Relaxed point defects in Ba3InScO5Cu2Te2 (C2/m)

Each is one defect in a periodic cell, named by the atoms that it adds and removes. Nearby atoms may have rearranged, and its site needn't be the most stable one. Unless it was free, the lattice is the bulk crystal's, which may come from another functional.

Te in place of one Cu atom (Ba18Cu11In6O30Sc6Te13, charge +1), loosely relaxed in r2SCAN:
84
Lattice="1.1562 -4.2683 -8.45 -1.1562 -8.5367 8.45 -14.6753 -6.4025 -0.1014" pbc="T T T"
O -1.343 -6.398 -6.627
Sc -1.078 -4.258 -6.609
O 0.84 -4.237 -6.353
In -11.772 -10.668 -6.165
O -11.53 -8.542 -6.122
Te -8.224 -10.661 -5.968
Cu -6.568 -8.251 -5.222
Ba -3.298 -6.383 -4.784
O -1.659 -8.521 -4.551
O -1.647 -4.262 -4.57
Ba -14.073 -12.792 -4.319
Ba -14.07 -8.545 -4.312
O -11.844 -10.673 -3.986
Te -6.384 -10.68 -3.872
Ba -10.169 -12.784 -3.762
Ba -10.17 -8.561 -3.779
Cu -7.034 -6.195 -3.444
Te -5.476 -8.205 -2.767
Te -5.352 -4.283 -2.846
O -1.965 -10.677 -2.403
In -1.731 -8.525 -2.379
O -1.964 -6.391 -2.411
In -1.715 -4.269 -2.39
O -14.349 -14.923 -2.225
O -14.331 -10.675 -2.236
Sc -12.432 -14.924 -1.95
O -12.137 -12.802 -1.909
Sc -12.415 -10.678 -1.944
O -12.143 -8.547 -1.913
Te -8.767 -6.388 -1.503
Te -8.752 -14.95 -1.428
Te -8.8 -10.679 -1.32
Cu -7.229 -4.251 -0.957
Cu -7.331 -8.559 -0.856
Cu -7.329 -12.797 -0.836
Ba -3.93 -10.679 -0.53
Ba -3.83 -6.362 -0.449
Ba -3.855 -2.176 -0.446
O -2.269 -12.809 -0.28
O -2.268 -8.544 -0.28
O -2.188 -4.263 -0.248
Ba -14.67 -17.082 -0.114
Ba -14.644 -12.793 -0.076
Ba -14.646 -8.55 -0.095
O -12.469 -14.932 0.17
O -12.5 -10.681 0.188
O -12.444 -6.401 0.165
Ba -10.817 -17.033 0.365
Ba -10.813 -12.811 0.418
Ba -10.819 -8.571 0.395
Cu -7.403 -6.379 0.648
Cu -7.457 -14.951 0.823
Cu -7.465 -10.642 0.903
Te -5.984 -4.286 1.349
Te -5.985 -12.809 1.375
Te -5.97 -8.495 1.36
O -2.562 -10.677 1.771
Sc -2.229 -8.571 1.839
O -2.458 -6.405 1.82
Sc -2.206 -4.252 1.878
O -0.318 -8.604 2.101
O -0.31 -4.242 2.175
In -12.934 -14.954 2.296
O -12.767 -12.811 2.34
In -12.925 -10.664 2.318
O -12.715 -8.53 2.336
Te -9.358 -14.885 2.72
Te -9.377 -10.729 2.778
Cu -7.684 -8.884 3.25
Cu -7.79 -12.799 3.305
Ba -4.458 -10.694 3.662
Ba -4.346 -6.409 3.675
O -2.793 -8.566 3.889
Ba -15.208 -12.818 4.134
O -13.02 -14.96 4.467
O -12.991 -10.653 4.482
Ba -11.383 -12.807 4.69
Cu -8.197 -10.904 5.066
Te -6.619 -8.884 5.693
O -3.116 -10.686 6.042
In -2.886 -8.557 6.068
O -15.505 -14.957 6.245
Sc -13.582 -14.952 6.506
O -13.336 -12.804 6.528

Te in place of one Sc atom (Ba18Cu12In6O30Sc5Te13, charge +1), loosely relaxed in r2SCAN:
84
Lattice="1.1562 -4.2683 -8.45 -1.1562 -8.5367 8.45 -14.6753 -6.4025 -0.1014" pbc="T T T"
O -1.397 -6.403 -6.648
Sc -1.091 -4.273 -6.625
O 0.844 -4.293 -6.462
In -11.78 -10.679 -6.226
O -11.537 -8.557 -6.119
Te -8.119 -10.677 -5.691
Cu -6.64 -8.543 -5.114
Ba -3.329 -6.403 -4.75
O -1.679 -8.532 -4.563
O -1.557 -4.271 -4.537
Ba 0.551 -6.438 -4.244
O -12.042 -10.688 -4.032
Ba -10.143 -12.801 -3.777
Ba -10.156 -8.542 -3.792
Cu -6.808 -10.649 -3.428
Cu -6.864 -6.396 -3.422
Te -5.357 -8.507 -2.855
Te -5.387 -4.258 -2.85
O -1.997 -10.67 -2.423
In -1.757 -8.542 -2.392
O -1.85 -6.385 -2.404
In -1.696 -4.268 -2.386
O -14.361 -15.044 -2.214
O -14.179 -10.675 -2.179
O -12.341 -8.543 -1.951
Sc -12.444 -14.993 -1.939
O -12.344 -12.807 -1.919
Te -12.3 -10.672 -1.932
Te -8.695 -14.935 -1.48
Te -8.586 -10.676 -1.463
Te -8.693 -6.413 -1.484
Cu -7.18 -12.833 -0.875
Cu -7.175 -8.526 -0.895
Cu -7.214 -4.264 -0.906
Ba -3.949 -10.668 -0.522
Ba -3.902 -6.395 -0.516
Ba -3.915 -2.139 -0.526
O -2.28 -12.811 -0.289
O -2.243 -8.531 -0.275
O -2.149 -4.264 -0.281
Ba -0.057 -10.669 -0.02
Ba -0.017 -6.441 0.038
Ba -0.033 -2.101 0.006
O -12.367 -6.434 0.142
O -12.403 -14.926 0.176
O -12.599 -10.657 0.164
Ba -10.729 -17.076 0.412
Ba -10.73 -12.807 0.426
Ba -10.709 -8.54 0.414
Cu -7.456 -14.935 0.798
Cu -7.399 -10.673 0.829
Cu -7.448 -6.389 0.788
Te -5.957 -12.819 1.402
Te -5.964 -8.522 1.392
Te -5.984 -4.261 1.374
O -2.529 -10.675 1.803
Sc -2.255 -8.535 1.84
O -2.526 -6.395 1.807
Sc -2.251 -4.264 1.857
O -0.319 -8.54 2.102
O -0.341 -4.242 2.208
In -12.924 -14.941 2.287
O -12.693 -12.789 2.306
In -12.952 -10.666 2.345
O -12.645 -8.538 2.324
Te -9.278 -10.669 2.742
Te -9.276 -14.943 2.75
Cu -7.8 -12.806 3.327
Cu -7.791 -8.532 3.33
Ba -4.478 -10.668 3.692
Ba -4.517 -6.397 3.689
O -2.801 -8.536 3.884
Ba -0.588 -10.632 4.178
Ba -0.627 -6.403 4.226
O -12.998 -14.959 4.463
O -12.972 -10.644 4.505
Ba -11.317 -12.808 4.667
Cu -8.02 -10.653 5.018
Te -6.523 -8.55 5.595
O -3.007 -10.687 6.039
In -2.913 -8.53 6.055
O -15.519 -14.837 6.244
Sc -13.598 -14.888 6.493
O -13.287 -12.808 6.543

Te in place of one Sc atom (Ba18Cu12In6O30Sc5Te13, charge -1), loosely relaxed in r2SCAN:
84
Lattice="1.1562 -4.2683 -8.45 -1.1562 -8.5367 8.45 -14.6753 -6.4025 -0.1014" pbc="T T T"
O -1.375 -6.401 -6.647
Sc -1.109 -4.277 -6.627
O 0.82 -4.239 -6.35
In -11.779 -10.689 -6.253
O -11.506 -8.546 -6.145
Te -8.091 -10.684 -5.716
Cu -6.638 -8.556 -5.111
Ba -3.342 -6.427 -4.799
O -1.644 -8.548 -4.566
O -1.771 -4.266 -4.641
O -11.903 -10.686 -4.106
Ba 0.523 -6.251 -4.101
Ba 0.54 -2.255 -4.134
Ba -10.145 -12.782 -3.757
Ba -10.167 -8.569 -3.783
Cu -6.761 -10.673 -3.484
Cu -6.839 -6.404 -3.425
Te -5.342 -8.523 -2.862
Te -5.358 -4.269 -2.836
O -1.975 -10.665 -2.411
In -1.768 -8.538 -2.387
O -2.084 -6.443 -2.432
In -2.022 -4.264 -2.425
O -14.368 -14.939 -2.192
O -0.033 -4.259 -2.145
Sc -12.434 -14.981 -1.931
O -12.129 -12.91 -1.896
Te -12.119 -10.673 -1.913
O -12.15 -8.445 -1.924
Te -8.654 -14.952 -1.48
Te -8.655 -6.412 -1.496
Te -8.429 -10.685 -1.449
Cu -7.118 -12.88 -0.875
Cu -7.111 -8.504 -0.875
Cu -7.204 -4.272 -0.893
Ba -3.953 -10.66 -0.5
Ba -3.938 -6.423 -0.472
Ba -3.958 -2.108 -0.481
O -2.283 -12.78 -0.277
O -2.261 -8.551 -0.267
O -2.407 -4.263 -0.23
Ba -0.001 -6.274 -0.101
Ba -0.018 -2.28 -0.137
Ba -0.072 -10.658 0.015
O -12.355 -6.413 0.143
O -12.363 -14.942 0.183
O -12.458 -10.665 0.268
Ba -10.733 -17.076 0.404
Ba -10.715 -12.788 0.407
Ba -10.697 -8.569 0.384
Cu -7.442 -14.933 0.807
Cu -7.436 -6.393 0.78
Cu -7.324 -10.653 0.862
Te -5.946 -12.821 1.416
Te -5.936 -8.496 1.416
Te -5.994 -4.267 1.389
O -2.532 -10.659 1.791
Sc -2.234 -8.531 1.843
O -2.524 -6.402 1.817
Sc -2.255 -4.253 1.855
O -0.312 -8.536 2.09
O -0.32 -4.293 2.068
In -12.934 -14.941 2.283
O -12.667 -12.799 2.333
O -12.619 -8.538 2.324
In -12.949 -10.656 2.361
Te -9.258 -14.942 2.757
Te -9.226 -10.674 2.77
Cu -7.773 -12.814 3.345
Cu -7.77 -8.535 3.343
Ba -4.488 -10.643 3.641
Ba -4.468 -6.391 3.68
O -2.787 -8.513 3.88
Ba -0.616 -6.413 4.189
O -12.975 -14.94 4.462
O -12.976 -10.671 4.498
Ba -11.327 -12.809 4.672
Cu -7.975 -10.652 5.042
Te -6.483 -8.533 5.595
O -3.249 -10.621 6.019
In -2.931 -8.527 6.056
O -15.528 -14.931 6.248
Sc -13.592 -14.903 6.489
O -13.308 -12.809 6.54

Te in place of one Sc atom (Ba18Cu12In6O30Sc5Te13, charge -3), loosely relaxed in r2SCAN:
84
Lattice="1.1562 -4.2683 -8.45 -1.1562 -8.5367 8.45 -14.6753 -6.4025 -0.1014" pbc="T T T"
O -1.378 -6.402 -6.663
O 0.821 -4.156 -6.706
In -11.856 -10.612 -6.284
O -11.433 -8.569 -6.121
Te -8.066 -10.703 -5.679
Cu -6.645 -8.541 -5.107
Ba -3.237 -6.329 -4.682
O -1.41 -4.254 -4.719
O -1.792 -8.526 -4.563
Ba 0.56 -6.36 -4.214
Ba 0.459 -2.19 -4.229
O -12.142 -10.611 -4.104
Ba -10.222 -12.794 -3.803
Ba -10.208 -8.592 -3.76
Cu -7.017 -6.437 -3.461
Cu -6.805 -10.661 -3.407
Te -5.676 -4.29 -2.852
Te -5.39 -8.466 -2.849
O -14.281 -10.658 -2.393
O -2.143 -10.653 -2.435
In -1.695 -8.602 -2.394
O -1.62 -6.536 -2.357
In -1.947 -4.265 -2.435
O -14.317 -15.293 -2.261
Te -12.407 -10.653 -1.98
Sc -12.424 -15.024 -1.909
O -12.43 -12.816 -1.913
O -12.416 -8.52 -1.946
Te -8.77 -14.872 -1.424
Te -8.573 -10.717 -1.4
Te -8.766 -6.485 -1.449
Cu -7.134 -12.876 -0.891
Cu -7.174 -8.546 -0.864
Cu -7.343 -4.259 -0.852
Ba -3.76 -6.311 -0.553
Ba -3.806 -2.231 -0.578
Ba -3.999 -10.637 -0.52
O -2.405 -12.787 -0.354
O -2.261 -8.544 -0.262
O -12.912 -10.642 -0.068
O -1.92 -4.275 -0.058
Ba -0.062 -2.163 -0.056
Ba -0.069 -10.624 -0.03
Ba -0.056 -6.345 0
O -12.294 -6.421 0.114
O -12.41 -14.972 0.182
Ba -10.71 -17.103 0.41
Ba -10.928 -12.72 0.503
Ba -10.861 -8.637 0.48
Cu -7.456 -14.913 0.81
Cu -7.433 -6.382 0.772
Cu -7.291 -10.66 0.859
Te -5.884 -12.858 1.38
Te -5.877 -8.466 1.373
Te -5.991 -4.235 1.366
Sc -2.278 -12.791 1.743
O -2.665 -10.662 1.769
Sc -2.307 -8.559 1.847
O -2.478 -6.406 1.832
Sc -2.151 -4.247 1.945
O -0.389 -8.735 2.147
In -12.982 -15.041 2.305
O -12.884 -12.985 2.358
In -12.787 -10.664 2.389
O -14.956 -10.627 2.371
O -12.713 -8.362 2.361
Te -9.349 -14.977 2.708
Te -9.088 -10.629 2.771
Cu -7.826 -12.878 3.233
Cu -7.658 -8.528 3.376
Ba -4.514 -6.365 3.656
Ba -4.455 -10.737 3.754
O -2.896 -8.525 3.854
Ba -15.166 -12.823 4.059
O -12.93 -15.007 4.521
Ba -11.296 -12.774 4.633
O -12.883 -10.637 4.672
Cu -8.039 -10.558 5.106
Te -6.448 -8.525 5.639
In -2.881 -8.453 6.037
O -2.791 -10.529 6.054
O -15.489 -14.614 6.253
Sc -13.575 -14.872 6.496
O -13.138 -12.826 6.554

Te in place of one Sc atom (Ba18Cu12In6O30Sc5Te13, charge -5), relaxed in r2SCAN:
84
Lattice="1.1562 -4.2683 -8.45 -1.1562 -8.5367 8.45 -14.6753 -6.4025 -0.1014" pbc="T T T"
O -1.316 -6.419 -6.65
Sc -0.992 -4.285 -6.715
O -13.746 -10.674 -6.585
In -11.613 -10.712 -6.187
Te -7.794 -10.718 -5.619
Cu -6.535 -8.512 -5.083
O -1.577 -4.242 -4.815
Ba -3.242 -6.324 -4.709
O -1.743 -8.564 -4.549
Ba 0.494 -6.195 -4.183
Ba 0.446 -2.306 -4.174
O -12.341 -10.649 -3.898
Ba -10.312 -8.661 -3.892
Ba -10.263 -12.694 -3.803
Cu -7.028 -6.518 -3.454
Cu -6.639 -10.66 -3.332
Te -5.816 -4.267 -2.94
Te -5.288 -8.441 -2.821
O -2.14 -10.653 -2.462
In -2.116 -4.249 -2.462
In -1.68 -8.608 -2.371
O -1.728 -6.558 -2.39
O -0.082 -4.175 -2.294
O -14.292 -15.263 -2.199
O -12.229 -12.933 -1.955
O -12.241 -8.474 -1.978
Sc -12.367 -15.034 -1.918
Te -12.224 -10.659 -1.897
Te -8.79 -14.901 -1.416
Te -8.421 -10.684 -1.388
Te -8.764 -6.541 -1.425
Cu -7.112 -12.909 -0.907
Cu -7.077 -8.518 -0.849
Cu -7.381 -4.296 -0.833
Ba -3.835 -6.292 -0.588
Ba -3.8 -2.202 -0.559
Ba -3.929 -10.66 -0.494
O -2.294 -12.77 -0.333
O -2.333 -8.528 -0.294
Ba -0.018 -6.172 -0.213
Ba 0.018 -2.239 -0.155
O -2.082 -4.26 -0.078
Ba -14.612 -17.116 -0.008
O -12.538 -6.456 -0.017
O -12.307 -14.943 0.167
Ba -10.724 -12.766 0.423
Ba -10.831 -17.19 0.501
O -12.258 -10.659 0.509
Ba -10.847 -8.501 0.516
Cu -7.333 -6.402 0.748
Cu -7.458 -14.925 0.802
Cu -7.339 -10.639 0.964
Te -5.932 -4.202 1.337
Te -5.909 -12.842 1.386
Te -5.82 -8.524 1.394
O -2.437 -10.621 1.759
Sc -2.271 -8.461 1.791
O -2.718 -6.376 1.78
Sc -2.227 -4.291 1.916
O -0.355 -8.194 1.992
O -12.981 -16.913 2.25
In -12.986 -14.852 2.261
O -0.333 -4.567 2.261
O -12.487 -12.831 2.417
In -12.959 -10.742 2.468
O -12.984 -8.666 2.468
Te -9.335 -15.036 2.695
Te -9.298 -10.596 2.763
Cu -7.926 -12.832 3.127
Cu -7.615 -8.628 3.358
Ba -4.562 -6.367 3.649
Ba -4.408 -10.722 3.693
O -2.839 -8.465 3.813
Ba -0.616 -6.448 4.197
O -12.916 -14.924 4.453
O -12.797 -10.753 4.591
Ba -11.185 -12.858 4.72
Cu -8.15 -10.505 5.083
Te -6.4 -8.593 5.635
O -2.998 -10.476 6.008
In -2.896 -8.437 6.009
O -15.502 -14.688 6.145
Sc -13.581 -14.888 6.429
O -13.12 -12.841 6.587

Te in place of one Sc atom (Ba18Cu12In6O30Sc5Te13, charge -2, atomic moments summing to 0.7 μB), loosely relaxed in r2SCAN:
84
Lattice="1.1562 -4.2683 -8.45 -1.1562 -8.5367 8.45 -14.6753 -6.4025 -0.1014" pbc="T T T"
Sc -1.06 -4.277 -6.678
O 0.889 -4.28 -6.662
O -1.419 -6.401 -6.645
In -11.762 -10.685 -6.251
O -11.56 -8.517 -6.148
Te -8.032 -10.685 -5.689
Cu -6.62 -8.529 -5.109
Ba -3.273 -6.318 -4.671
O -1.347 -4.259 -4.678
O -1.832 -8.527 -4.547
Ba 0.503 -6.346 -4.173
Ba 0.504 -2.19 -4.229
O -12.157 -10.681 -4.008
Ba -10.185 -12.757 -3.798
Ba -10.229 -8.578 -3.832
Cu -6.978 -6.443 -3.47
Cu -6.79 -10.659 -3.411
Te -5.705 -4.243 -2.916
Te -5.375 -8.475 -2.838
O -2.139 -10.668 -2.441
In -1.703 -8.608 -2.382
In -1.991 -4.266 -2.408
O -14.305 -15.274 -2.277
O -1.611 -6.531 -2.345
O -14.26 -10.671 -2.186
O -12.386 -8.527 -1.964
Sc -12.41 -15.021 -1.947
O -12.392 -12.824 -1.929
Te -12.374 -10.672 -1.935
Te -8.737 -6.47 -1.463
Te -8.767 -14.883 -1.438
Te -8.578 -10.681 -1.443
Cu -7.171 -12.843 -0.877
Cu -7.162 -8.534 -0.872
Cu -7.317 -4.264 -0.85
Ba -3.812 -6.325 -0.561
Ba -3.831 -2.209 -0.57
Ba -3.977 -10.668 -0.514
O -2.383 -12.805 -0.329
O -2.271 -8.541 -0.26
O -1.95 -4.27 -0.056
Ba -0.055 -2.172 -0.064
Ba -0.011 -10.639 0.026
Ba -0.075 -6.352 -0.022
O -12.415 -14.933 0.146
O -12.314 -6.428 0.081
O -12.735 -10.672 0.152
Ba -10.737 -17.108 0.426
Ba -10.819 -12.78 0.417
Ba -10.786 -8.549 0.402
Cu -7.456 -14.923 0.794
Cu -7.41 -6.384 0.776
Cu -7.385 -10.687 0.863
Te -5.931 -12.831 1.39
Te -5.922 -8.53 1.389
Te -5.963 -4.228 1.358
O -2.557 -10.665 1.789
Sc -2.282 -8.535 1.845
O -2.557 -6.403 1.82
Sc -2.234 -4.253 1.943
O -0.349 -8.54 2.127
In -12.942 -14.933 2.285
O -12.697 -12.802 2.339
O -12.63 -8.564 2.326
In -12.965 -10.667 2.396
O -0.366 -4.252 2.493
Te -9.335 -14.98 2.7
Te -9.312 -10.637 2.705
Cu -7.883 -12.827 3.17
Cu -7.75 -8.551 3.339
Ba -4.551 -6.39 3.669
Ba -4.413 -10.745 3.76
O -2.861 -8.527 3.862
Ba -0.575 -6.447 4.193
O -12.952 -14.947 4.488
O -12.831 -10.656 4.574
Ba -11.241 -12.811 4.681
Cu -8.15 -10.569 5.009
Te -6.516 -8.574 5.611
O -2.77 -10.543 6.056
In -2.872 -8.465 6.054
O -15.487 -14.611 6.264
Sc -13.576 -14.86 6.481
O -13.141 -12.809 6.552

Te in place of one In atom (Ba18Cu12In5O30Sc6Te13, charge +1), relaxed in r2SCAN:
84
Lattice="1.1562 -4.2683 -8.45 -1.1562 -8.5367 8.45 -14.6753 -6.4025 -0.1014" pbc="T T T"
O -1.299 -6.372 -6.63
Sc -1.006 -4.27 -6.596
O -13.641 -10.675 -6.411
Te -11.736 -10.675 -6.156
Te -8.022 -10.676 -5.677
Cu -6.603 -8.53 -5.108
Ba -3.324 -6.387 -4.772
O -1.657 -8.532 -4.562
O -1.559 -4.265 -4.57
Ba 0.553 -6.449 -4.175
O -12.061 -10.667 -4.044
Ba -10.175 -12.811 -3.77
Ba -10.17 -8.538 -3.778
Cu -6.815 -10.663 -3.394
Cu -6.869 -6.401 -3.428
Te -5.4 -4.259 -2.858
Te -5.368 -8.521 -2.831
O -1.946 -10.676 -2.414
In -1.758 -8.535 -2.391
O -1.947 -6.396 -2.422
In -1.746 -4.268 -2.384
O -14.345 -14.939 -2.208
O -14.368 -10.655 -2.096
Sc -12.415 -14.942 -1.945
O -12.136 -12.792 -1.908
Sc -12.444 -10.672 -1.902
O -12.11 -8.539 -1.903
Te -8.704 -14.945 -1.484
Te -8.702 -10.671 -1.485
Te -8.702 -6.408 -1.473
Cu -7.229 -12.818 -0.9
Cu -7.221 -8.539 -0.899
Cu -7.215 -4.267 -0.895
Ba -3.906 -10.683 -0.503
Ba -3.939 -6.394 -0.516
Ba -3.911 -2.127 -0.501
O -2.239 -8.539 -0.275
O -2.268 -4.262 -0.267
O -2.15 -12.809 -0.242
Ba -0.013 -10.627 -0.056
Ba -0.052 -6.405 0.011
Ba -0.023 -2.177 -0.028
O -12.421 -14.97 0.181
O -12.403 -10.642 0.202
O -12.649 -6.413 0.168
Ba -10.746 -17.075 0.402
Ba -10.736 -12.81 0.419
Ba -10.742 -8.538 0.409
Cu -7.467 -14.943 0.796
Cu -7.46 -10.665 0.797
Cu -7.425 -6.386 0.791
Te -5.996 -12.803 1.377
Te -5.967 -8.552 1.37
Te -5.962 -4.244 1.372
O -2.454 -10.703 1.814
Sc -2.263 -8.522 1.841
O -2.579 -6.402 1.803
Sc -2.262 -4.284 1.845
O -0.341 -8.438 2.113
O -0.339 -4.369 2.101
O -12.944 -17.109 2.28
In -12.955 -14.919 2.279
O -12.676 -12.81 2.321
In -12.955 -10.701 2.293
O -12.945 -8.51 2.298
Te -9.292 -14.96 2.75
Te -9.291 -10.655 2.749
Cu -7.812 -12.808 3.32
Cu -7.75 -8.545 3.35
Ba -4.487 -10.683 3.676
Ba -4.523 -6.404 3.685
O -2.84 -8.543 3.869
Ba -0.607 -10.631 4.242
Ba -0.628 -6.403 4.204
O -12.987 -14.972 4.441
O -13.009 -10.65 4.458
Ba -11.32 -12.809 4.662
Cu -8.024 -10.654 5.014
Te -6.522 -8.548 5.631
O -3.124 -10.673 6.029
In -2.908 -8.538 6.05
O -15.498 -14.96 6.12
Sc -13.594 -14.943 6.456
O -13.294 -12.825 6.546

Ba in place of one O atom (Ba19Cu12In6O29Sc6Te12, charge +2), relaxed in r2SCAN:
84
Lattice="1.1562 -4.2683 -8.45 -1.1562 -8.5367 8.45 -14.6753 -6.4025 -0.1014" pbc="T T T"
O -13.709 -10.49 -6.591
O -1.279 -6.443 -6.593
Sc -0.98 -4.225 -6.563
In -11.378 -10.677 -6.399
Te -7.839 -10.613 -5.687
Cu -6.486 -8.421 -5.165
Ba -3.335 -6.388 -4.786
O -1.774 -8.666 -4.591
O -1.229 -4.285 -4.446
Ba 0.24 -7.155 -4.33
Ba -13.244 -10.821 -4.09
Ba -10.085 -8.473 -3.951
Ba -10.137 -12.852 -3.85
Cu -6.765 -6.406 -3.467
Cu -6.78 -10.721 -3.339
Te -5.326 -8.564 -2.861
Te -5.33 -4.264 -2.869
O -1.926 -6.441 -2.45
O -2.04 -10.714 -2.412
O -12.125 -8.89 -2.354
In -1.898 -8.612 -2.366
In -1.659 -4.272 -2.31
O 0.252 -8.642 -2.117
O -12.112 -12.552 -2.049
Sc -12.466 -14.999 -1.941
O -14.359 -10.666 -1.641
Te -8.662 -14.919 -1.512
Te -8.701 -10.67 -1.532
Te -8.598 -6.375 -1.545
Sc -12.4 -10.628 -1.367
Cu -7.165 -8.563 -0.976
Cu -7.201 -12.782 -0.912
Cu -7.155 -4.218 -0.931
Ba -4.044 -6.421 -0.595
Ba -3.958 -10.729 -0.476
Ba -3.908 -2.127 -0.488
O -2.297 -8.557 -0.276
O -2.389 -4.322 -0.3
O -2.22 -12.821 -0.206
Ba -0.016 -10.652 0.043
O -12.261 -6.653 -0.023
Ba -0.17 -6.521 -0.025
O -12.411 -14.797 0.086
Ba -0.051 -2.04 0.176
Ba -10.664 -17.017 0.392
Ba -10.619 -12.814 0.463
O -12.114 -10.45 0.517
Ba -10.363 -8.456 0.47
Cu -7.34 -6.386 0.719
Cu -7.419 -14.955 0.75
Cu -7.437 -10.722 0.759
Te -5.968 -8.596 1.337
Te -5.891 -4.244 1.334
Te -5.966 -12.825 1.376
O -2.751 -6.453 1.729
Sc -2.404 -4.41 1.728
Sc -2.394 -8.493 1.77
O -2.536 -10.657 1.86
O -0.427 -8.37 2.086
O -0.458 -4.601 2.09
O -12.744 -16.886 2.181
In -12.969 -14.825 2.211
O -12.584 -12.768 2.295
In -13.051 -10.701 2.387
O -13.329 -8.62 2.626
Te -9.188 -14.896 2.728
Te -9.211 -10.663 2.779
Cu -7.732 -12.778 3.327
Cu -7.708 -8.563 3.372
Ba -4.5 -10.689 3.697
Ba -4.635 -6.46 3.661
O -2.825 -8.495 3.898
Ba -0.765 -10.061 4.114
Ba -0.744 -6.457 4.241
O -13.08 -14.874 4.426
O -13.029 -10.75 4.542
Ba -11.301 -12.803 4.651
Cu -7.963 -10.681 5.04
Te -6.488 -8.585 5.647
O -3.1 -10.672 6.015
In -2.966 -8.539 6.132
O -15.52 -14.894 6.229
Sc -13.569 -14.87 6.432
O -13.313 -12.816 6.613

Ba in place of one O atom (Ba19Cu12In6O29Sc6Te12, charge +4), loosely relaxed in r2SCAN:
84
Lattice="1.1562 -4.2683 -8.45 -1.1562 -8.5367 8.45 -14.6753 -6.4025 -0.1014" pbc="T T T"
O -13.682 -10.61 -6.757
In -11.572 -10.713 -6.749
O -1.353 -6.398 -6.611
Sc -0.989 -4.25 -6.594
O -11.517 -8.739 -5.999
O -11.692 -12.538 -5.707
Te -8.105 -10.652 -5.681
Cu -6.59 -8.516 -5.152
Ba -3.411 -6.406 -4.813
O -1.711 -8.616 -4.588
O -0.988 -4.279 -4.454
Ba 0.19 -6.961 -4.255
Ba -12.964 -10.684 -4.152
Ba -9.964 -8.431 -3.763
Ba -9.976 -12.922 -3.668
Cu -6.82 -10.65 -3.427
Cu -6.786 -6.372 -3.44
Te -5.355 -8.543 -2.875
Te -5.319 -4.255 -2.877
O -1.998 -6.421 -2.493
O -2.026 -10.682 -2.374
In -1.903 -8.577 -2.38
In -1.656 -4.293 -2.374
O -12.069 -8.934 -2.291
O 0.246 -8.559 -2.085
Sc -12.482 -14.993 -1.922
O -12.061 -12.605 -1.934
O -14.327 -10.734 -1.777
Te -8.633 -14.977 -1.456
Te -8.64 -10.71 -1.48
Te -8.569 -6.36 -1.512
Sc -12.411 -10.674 -1.327
Cu -7.15 -8.563 -0.965
Cu -7.199 -12.837 -0.874
Cu -7.124 -4.237 -0.922
Ba -4.02 -6.387 -0.573
Ba -4.03 -10.707 -0.476
Ba -4.006 -2.126 -0.514
O -2.314 -8.547 -0.28
O -2.314 -4.254 -0.302
O -2.29 -12.827 -0.244
Ba -0.194 -10.61 -0.096
O -11.995 -6.614 -0.15
Ba -0.274 -2.137 -0.032
Ba -0.141 -6.501 0.052
O -12.427 -14.982 0.176
Ba -10.617 -17.045 0.34
Ba -10.324 -8.546 0.422
Ba -10.666 -12.859 0.516
O -12.174 -10.44 0.561
Cu -7.404 -14.942 0.817
Cu -7.415 -10.69 0.819
Cu -7.416 -6.373 0.803
Te -5.974 -12.813 1.401
Te -6.005 -8.53 1.358
Te -5.948 -4.272 1.371
O -2.572 -6.414 1.745
Sc -2.35 -4.331 1.748
Sc -2.37 -8.502 1.766
O -2.563 -10.68 1.854
O -0.398 -8.536 2.07
O -0.385 -4.305 2.099
In -12.966 -14.979 2.248
O -12.769 -12.802 2.308
In -12.993 -10.614 2.437
Te -9.216 -14.939 2.746
Te -9.22 -10.7 2.794
Cu -7.764 -12.816 3.34
Cu -7.775 -8.532 3.328
Ba -4.584 -10.657 3.667
Ba -4.576 -6.42 3.661
O -2.857 -8.479 3.881
Ba -0.669 -6.405 4.149
Ba -0.937 -10.132 4.16
O -13.056 -14.971 4.384
O -13.065 -10.646 4.529
Ba -11.326 -12.806 4.63
Cu -7.975 -10.682 5.058
Te -6.552 -8.533 5.609
O -3.108 -10.676 5.99
In -3.019 -8.511 6.102
Sc -13.595 -14.87 6.355
O -0.876 -8.528 6.356
O -13.359 -12.81 6.5
